Relaxed structures from a DFT study of Ca-Si divacancy in CaSi (Cmcm)

They can include metastable forms and reference structures, such as a clean host or a free molecule. Learned potentials proposed many of the starting structures, and made any amorphous part.

A periodic cell (47 Ca and 47 Si atoms), relaxed in r2SCAN:
94
Lattice="-9.0873 -10.6957 0 9.0873 -10.6957 0 -9.0873 0 11.703" pbc="T T T"
Si 6.816 -11.457 0.948
Ca -2.271 -3.989 0.896
Ca 0.021 -19.921 0.955
Si -4.526 -16.773 0.973
Si -0.016 -16.773 0.973
Ca 2.245 -14.557 0.968
Ca -2.271 -14.534 1.002
Si -6.796 -11.431 0.971
Si -2.271 -11.366 1.031
Si 2.254 -11.431 0.971
Ca -4.479 -9.193 1.011
Ca -0.063 -9.193 1.011
Ca 4.524 -9.225 0.955
Si -4.575 -6.083 0.977
Si 0.032 -6.083 0.977
Ca 2.3 -3.862 0.968
Si -2.271 -20.67 2.869
Ca -2.271 -17.526 2.925
Si -4.54 -15.317 2.934
Si -0.003 -15.317 2.934
Ca -9.082 -12.181 2.896
Ca -4.508 -12.166 2.926
Ca -0.035 -12.166 2.926
Ca 4.54 -12.181 2.896
Si -6.797 -9.96 2.923
Si 2.255 -9.96 2.923
Ca -6.819 -6.832 2.921
Ca -2.271 -6.826 2.913
Ca 2.276 -6.832 2.921
Si -4.554 -4.614 2.914
Si 0.012 -4.614 2.914
Si -2.271 -9.981 3.002
Si -11.358 -11.408 4.808
Ca -4.541 -19.916 4.851
Si -4.546 -16.778 4.884
Si 0.004 -16.778 4.884
Ca -2.271 -14.563 4.896
Ca -6.815 -14.55 4.875
Si -6.815 -11.428 4.875
Si -2.271 -11.408 4.943
Si 2.272 -11.428 4.875
Ca -9.088 -9.22 4.851
Ca -4.541 -9.22 4.899
Ca -0.001 -9.22 4.899
Si -4.546 -6.082 4.866
Si 0.003 -6.082 4.866
Ca -6.815 -3.854 4.875
Ca -2.271 -3.867 4.854
Si -11.359 -9.981 6.748
Ca -6.819 -17.528 6.829
Ca -2.271 -17.521 6.837
Si -9.09 -15.317 6.816
Si -4.554 -15.309 6.836
Ca -9.122 -12.166 6.824
Si -6.832 -9.96 6.828
Si 2.29 -9.96 6.827
Ca -6.811 -6.832 6.83
Ca -2.271 -6.831 6.825
Si -9.076 -4.614 6.837
Si -4.54 -4.621 6.816
Ca -4.508 -1.47 6.824
Ca -4.548 -12.181 6.854
Ca 0.005 -12.181 6.854
Si -2.271 -9.974 6.882
Ca -11.358 -14.534 8.748
Si -11.359 -11.364 8.72
Ca -13.566 -9.193 8.739
Ca -9.151 -9.193 8.739
Si -9.103 -16.773 8.777
Si -4.575 -16.778 8.773
Ca -6.842 -14.557 8.782
Si -2.271 -11.457 8.803
Si -6.833 -11.431 8.78
Ca -4.563 -9.225 8.795
Ca 0.021 -9.225 8.795
Si -9.055 -6.082 8.773
Si -4.526 -6.077 8.777
Ca -6.787 -3.862 8.782
Si -6.796 -0.735 8.78
Ca -2.271 -14.685 8.854
Ca -11.358 -17.526 10.727
Ca -6.826 -17.523 10.727
Si -9.114 -15.303 10.726
Si -4.602 -15.333 10.727
Ca -4.564 -12.202 10.727
Ca -13.532 -12.131 10.727
Ca -9.185 -12.131 10.727
Si -2.271 -9.978 10.727
Si -15.8 -9.948 10.727
Si -6.916 -9.948 10.727
Ca -6.803 -6.827 10.727
Si -9.027 -4.638 10.727
Si -4.516 -4.607 10.727
Ca -9.066 -1.506 10.727

A periodic cell (47 Ca and 47 Si atoms), relaxed in r2SCAN:
94
Lattice="-9.0873 -10.6957 0 9.0873 -10.6957 0 -9.0873 0 11.703" pbc="T T T"
Si -4.532 -16.774 0.932
Ca -4.479 -9.157 0.936
Ca -0.067 -9.165 0.929
Ca -2.312 -3.968 0.907
Ca 0.006 -19.912 0.973
Si -0.009 -16.769 0.982
Ca -2.274 -14.568 0.966
Ca 2.244 -14.527 1.022
Si -2.273 -11.475 0.99
Si -6.799 -11.408 0.967
Si 2.253 -11.387 0.987
Si 6.822 -11.435 0.977
Ca 4.544 -9.22 0.965
Si 0.018 -6.051 0.974
Si -4.598 -6.027 1.036
Ca 2.285 -3.858 0.953
Si -2.266 -20.651 2.919
Ca -2.272 -17.524 2.909
Si -4.543 -15.331 2.87
Si -0.014 -15.305 2.938
Ca -9.08 -12.175 2.919
Ca -4.546 -12.172 2.921
Ca -0.002 -12.165 2.932
Ca 4.54 -12.174 2.909
Si -2.273 -9.968 2.919
Si -6.8 -9.949 2.92
Si 2.255 -9.929 2.926
Ca -6.81 -6.822 2.94
Ca -2.279 -6.811 2.903
Ca 2.272 -6.819 2.893
Si 0.007 -4.591 2.914
Si -4.561 -4.622 2.985
Si -4.536 -16.78 4.801
Ca -4.544 -19.901 4.859
Si 0.004 -16.765 4.883
Ca -6.771 -14.569 4.881
Ca -2.308 -14.571 4.894
Si -11.358 -11.413 4.875
Si -6.808 -11.42 4.876
Si -2.274 -11.419 4.876
Si 2.273 -11.408 4.876
Ca -9.079 -9.215 4.872
Ca -4.542 -9.216 4.883
Ca -0.003 -9.208 4.873
Si -4.538 -6.085 4.912
Si 0.004 -6.066 4.859
Ca -6.819 -3.853 4.898
Ca -2.271 -3.865 4.877
Ca -6.816 -17.518 6.756
Ca -2.254 -17.518 6.767
Si -4.542 -15.444 6.8
Si -9.082 -15.301 6.822
Ca -9.074 -12.179 6.827
Ca -4.538 -12.214 6.823
Ca -0.007 -12.18 6.838
Si -11.365 -9.959 6.834
Si -6.823 -9.959 6.835
Si -2.27 -9.973 6.84
Si 2.291 -9.93 6.836
Ca -6.828 -6.832 6.844
Ca -2.249 -6.834 6.828
Si -9.09 -4.592 6.833
Si -4.545 -4.624 6.838
Ca -4.548 -1.488 6.815
Si -9.023 -16.779 8.775
Ca -11.346 -14.574 8.764
Ca -6.731 -14.605 8.785
Si -11.36 -11.482 8.751
Si -2.274 -11.466 8.782
Si -6.819 -11.43 8.777
Ca -13.576 -9.249 8.817
Ca -9.152 -9.173 8.816
Ca -4.541 -9.233 8.78
Ca 0.021 -9.203 8.781
Si -9.11 -6.068 8.769
Si -4.524 -6.087 8.773
Ca -6.815 -3.868 8.775
Si -6.801 -0.709 8.777
Ca -2.411 -14.778 8.882
Ca -11.339 -17.534 10.713
Si -9.109 -15.303 10.726
Ca -13.633 -12.187 10.731
Ca -9.077 -12.18 10.724
Si -11.363 -10.058 10.718
Si -2.267 -9.978 10.721
Si -15.875 -9.922 10.722
Si -6.837 -9.947 10.721
Ca -6.816 -6.814 10.712
Si -9.055 -4.615 10.721
Si -4.532 -4.622 10.704
Ca -9.088 -1.5 10.721
Ca -6.812 -17.476 10.8
Ca -4.553 -12.205 10.761
Si -4.673 -15.256 10.865

A periodic cell (47 Ca and 47 Si atoms), relaxed in r2SCAN:
94
Lattice="-9.0873 -10.6957 0 9.0873 -10.6957 0 -9.0873 0 11.703" pbc="T T T"
Si -4.552 -16.75 0.949
Si -2.277 -11.4 0.947
Ca -0.014 -9.193 0.949
Ca 2.252 -3.846 0.943
Ca 0.006 -19.89 0.96
Si -0.002 -16.768 0.965
Ca 2.264 -14.551 1.031
Ca -2.257 -14.54 0.959
Si -6.83 -11.414 0.952
Si 2.284 -11.444 0.951
Si 6.802 -11.414 0.953
Ca -4.545 -9.159 0.963
Ca 4.531 -9.19 0.972
Si -0.01 -6.086 0.954
Si -4.549 -5.929 0.987
Ca -2.261 -3.856 1.02
Si -2.279 -20.656 2.912
Ca -2.279 -17.509 2.91
Si -4.546 -15.289 2.875
Si -0.003 -15.308 2.928
Ca -9.087 -12.159 2.915
Ca -4.55 -12.158 2.904
Ca -0.01 -12.165 2.914
Ca 4.536 -12.168 2.928
Si -6.816 -9.953 2.911
Si -2.282 -9.954 2.911
Si 2.265 -9.965 2.911
Ca -6.779 -6.804 2.906
Ca -2.316 -6.802 2.893
Ca 2.261 -6.824 2.889
Si -0.003 -4.608 2.904
Si -4.544 -4.593 2.986
Si -4.568 -16.752 4.803
Ca -6.818 -14.552 4.847
Si -0.022 -6.068 4.849
Ca -4.554 -19.895 4.878
Si -0.001 -16.782 4.873
Ca -2.287 -14.563 4.884
Si -11.361 -11.418 4.868
Si -6.808 -11.424 4.867
Si -2.281 -11.405 4.868
Si 2.247 -11.444 4.861
Ca -9.087 -9.199 4.868
Ca -4.553 -9.201 4.866
Ca -0.009 -9.209 4.855
Si -4.551 -6.043 4.917
Ca -6.823 -3.859 4.894
Ca -2.28 -3.849 4.878
Ca -6.851 -17.542 6.765
Si -9.104 -15.301 6.805
Si -4.606 -15.346 6.751
Ca -9.088 -12.157 6.814
Si -6.807 -9.966 6.82
Si 2.246 -9.987 6.8
Si -11.36 -9.939 6.81
Si -2.281 -9.899 6.797
Ca -6.81 -6.82 6.834
Ca -2.281 -6.805 6.82
Si -9.076 -4.626 6.814
Ca -4.551 -1.458 6.822
Ca -2.319 -17.406 6.88
Ca -4.487 -12.217 6.851
Ca -0.075 -12.208 6.858
Si -4.54 -4.599 6.855
Si -4.681 -16.815 8.624
Ca -6.82 -14.594 8.689
Ca -13.648 -9.169 8.729
Si -9.116 -16.766 8.763
Ca -11.347 -14.535 8.777
Si -6.795 -11.451 8.768
Si -11.361 -11.396 8.769
Si -2.283 -11.315 8.772
Ca -9.096 -9.178 8.769
Ca -4.554 -9.186 8.759
Ca 0.002 -9.194 8.766
Si -9.063 -6.063 8.769
Si -4.54 -6.056 8.786
Ca -6.824 -3.864 8.778
Si -6.845 -0.731 8.769
Ca -11.506 -6.595 10.607
Ca -11.354 -17.496 10.726
Ca -6.738 -17.464 10.705
Si -9.031 -15.291 10.715
Ca -9.073 -12.171 10.709
Ca -13.636 -12.14 10.71
Ca -4.496 -12.124 10.673
Si -6.809 -9.969 10.713
Si -15.914 -9.944 10.713
Si -11.368 -9.908 10.708
Si -2.281 -9.892 10.739
Ca -6.823 -6.81 10.715
Si -9.117 -4.61 10.721
Si -4.532 -4.591 10.717
Ca -9.16 -1.505 10.674

A periodic cell (47 Ca and 47 Si atoms), relaxed in r2SCAN:
94
Lattice="-9.0873 -10.6957 0 9.0873 -10.6957 0 -9.0873 0 11.703" pbc="T T T"
Si -0.014 -16.766 0.937
Ca -0.071 -9.125 0.922
Ca -2.223 -4.042 0.868
Ca 0.019 -19.919 0.952
Si -4.518 -16.77 0.979
Ca 2.239 -14.554 0.954
Ca -2.276 -14.535 0.986
Si 6.815 -11.453 0.953
Si -6.794 -11.421 0.974
Si -2.266 -11.367 1.018
Si 2.267 -11.443 0.975
Ca -4.457 -9.175 0.99
Ca 4.529 -9.229 0.957
Si -4.604 -6.067 0.972
Ca 2.331 -3.832 1.018
Si 0.227 -6.061 1.085
Si -2.277 -20.662 2.872
Ca -2.271 -17.521 2.909
Si -4.522 -15.313 2.945
Si -0.007 -15.335 2.885
Ca -9.092 -12.179 2.898
Ca -4.5 -12.155 2.932
Ca -0.037 -12.154 2.912
Ca 4.547 -12.187 2.903
Si -6.799 -9.952 2.923
Si 2.254 -9.967 2.916
Ca -6.824 -6.829 2.899
Ca -2.259 -6.828 2.878
Si -4.558 -4.607 2.906
Si -2.268 -9.967 2.977
Ca 2.307 -6.847 2.977
Si -0.031 -4.599 2.991
Si -0.008 -16.781 4.82
Si -11.356 -11.383 4.825
Si -4.548 -6.08 4.849
Ca -4.543 -19.917 4.857
Si -4.535 -16.765 4.896
Ca -2.229 -14.569 4.913
Ca -6.827 -14.55 4.884
Si -6.822 -11.407 4.888
Si -2.264 -11.391 4.929
Si 2.269 -11.428 4.875
Ca -9.093 -9.207 4.851
Ca -4.54 -9.216 4.893
Ca -0.001 -9.216 4.888
Si -0.011 -6.095 4.897
Ca -6.858 -3.87 4.881
Ca -2.285 -3.863 4.874
Ca -6.815 -17.527 6.841
Ca -2.276 -17.518 6.801
Si -9.1 -15.322 6.824
Si -4.546 -15.292 6.842
Ca -9.127 -12.158 6.83
Ca -0.004 -12.226 6.849
Si -11.357 -9.959 6.775
Si 2.285 -9.967 6.832
Ca -6.814 -6.825 6.756
Ca -2.294 -6.835 6.832
Si -9.075 -4.733 6.824
Si -4.543 -4.622 6.813
Ca -4.511 -1.468 6.83
Ca -4.538 -12.184 6.855
Si -2.271 -9.98 6.885
Si -6.853 -9.928 6.855
Ca -11.376 -14.538 8.748
Si -11.358 -11.376 8.726
Si -9.112 -16.776 8.772
Si -4.571 -16.767 8.768
Ca -6.846 -14.554 8.775
Si -2.267 -11.475 8.803
Si -6.835 -11.428 8.776
Ca -13.549 -9.176 8.759
Ca -4.572 -9.22 8.798
Ca 0.02 -9.233 8.79
Si -4.609 -6.089 8.78
Ca -6.822 -3.882 8.754
Si -6.801 -0.744 8.784
Ca -2.143 -14.844 8.928
Ca -9.222 -9.172 8.886
Ca -11.377 -17.523 10.716
Ca -6.824 -17.514 10.712
Si -9.115 -15.308 10.706
Si -4.606 -15.322 10.72
Ca -9.175 -12.157 10.731
Ca -4.544 -12.219 10.72
Ca -13.542 -12.142 10.725
Si -6.878 -9.979 10.729
Si -2.269 -9.985 10.722
Si -15.801 -9.947 10.724
Si -4.517 -4.6 10.726
Ca -9.07 -1.508 10.744
Ca -6.84 -6.843 10.786
Si -10.138 -6.688 10.834
Si -8.904 -4.634 10.825

A periodic cell (47 Ca and 47 Si atoms), relaxed in r2SCAN:
94
Lattice="-9.0873 -10.6957 0 9.0873 -10.6957 0 -9.0873 0 11.703" pbc="T T T"
Ca -2.321 -4.024 0.945
Ca 0.005 -19.917 0.986
Si -4.535 -16.779 0.973
Si -0.006 -16.794 0.995
Ca -2.251 -14.578 0.992
Si -2.267 -11.492 1.011
Si 6.8 -11.483 0.989
Si -6.81 -11.411 0.987
Si 2.269 -11.437 0.996
Ca -0.062 -9.181 0.952
Ca 4.543 -9.215 1.002
Ca -4.473 -9.132 0.959
Si 0.021 -6.07 0.997
Ca 2.275 -3.86 0.98
Ca 2.271 -14.574 1.069
Si -4.615 -5.989 1.084
Si -2.276 -20.671 2.938
Ca -2.273 -17.534 2.936
Si -4.545 -15.316 2.897
Ca -9.097 -12.182 2.937
Ca -4.548 -12.17 2.934
Si -6.808 -9.961 2.942
Si -2.272 -9.982 2.936
Si 2.263 -9.958 2.942
Ca -2.319 -6.818 2.914
Ca 2.265 -6.834 2.917
Si -0.011 -4.609 2.935
Si -0.001 -15.327 2.958
Ca 0.002 -12.18 2.952
Ca 4.541 -12.191 2.957
Ca -6.802 -6.835 2.965
Si -4.566 -4.62 3.031
Si -4.555 -16.757 4.832
Ca -4.546 -19.911 4.9
Si -0.012 -16.782 4.916
Ca -6.819 -14.56 4.865
Ca -2.282 -14.568 4.889
Si -11.362 -11.427 4.898
Si -6.819 -11.427 4.893
Si -2.275 -11.427 4.894
Si 2.268 -11.427 4.899
Ca -9.091 -9.216 4.899
Ca -4.546 -9.215 4.893
Ca -0.005 -9.216 4.893
Si -0.012 -6.087 4.876
Ca -6.82 -3.864 4.927
Ca -2.282 -3.872 4.903
Si -4.555 -6.061 4.959
Ca -6.802 -17.531 6.826
Si -9.087 -15.327 6.834
Si -4.564 -15.318 6.76
Ca -9.084 -12.18 6.84
Ca -4.546 -12.192 6.836
Ca -2.317 -17.516 6.877
Ca -0.01 -12.183 6.855
Si -11.358 -9.983 6.856
Si -6.823 -9.959 6.85
Si -2.277 -9.976 6.855
Si 2.279 -9.961 6.85
Ca -6.822 -6.834 6.874
Ca -2.274 -6.838 6.855
Si -9.098 -4.609 6.859
Si -4.545 -4.621 6.894
Ca -4.548 -1.475 6.858
Si -4.613 -16.69 8.705
Ca -6.813 -14.575 8.723
Si -9.094 -16.794 8.796
Ca -11.339 -14.578 8.8
Si -11.354 -11.492 8.781
Si -2.288 -11.484 8.805
Si -6.818 -11.438 8.797
Ca -9.148 -9.182 8.841
Ca -4.544 -9.215 8.791
Ca 0.005 -9.222 8.806
Ca -13.56 -9.132 8.831
Si -9.063 -6.071 8.795
Si -4.535 -6.083 8.819
Ca -6.812 -3.86 8.813
Si -6.811 -0.716 8.806
Ca -2.324 -14.726 8.852
Ca -11.345 -17.541 10.747
Ca -6.707 -17.452 10.746
Si -9.028 -15.319 10.747
Ca -13.632 -12.168 10.747
Ca -9.062 -12.202 10.748
Ca -4.562 -12.112 10.749
Si -11.353 -10.075 10.747
Si -6.83 -9.96 10.748
Si -2.278 -9.997 10.748
Si -15.88 -9.933 10.747
Ca -6.81 -6.819 10.748
Si -9.076 -4.624 10.748
Si -4.521 -4.622 10.747
Ca -9.107 -1.52 10.748
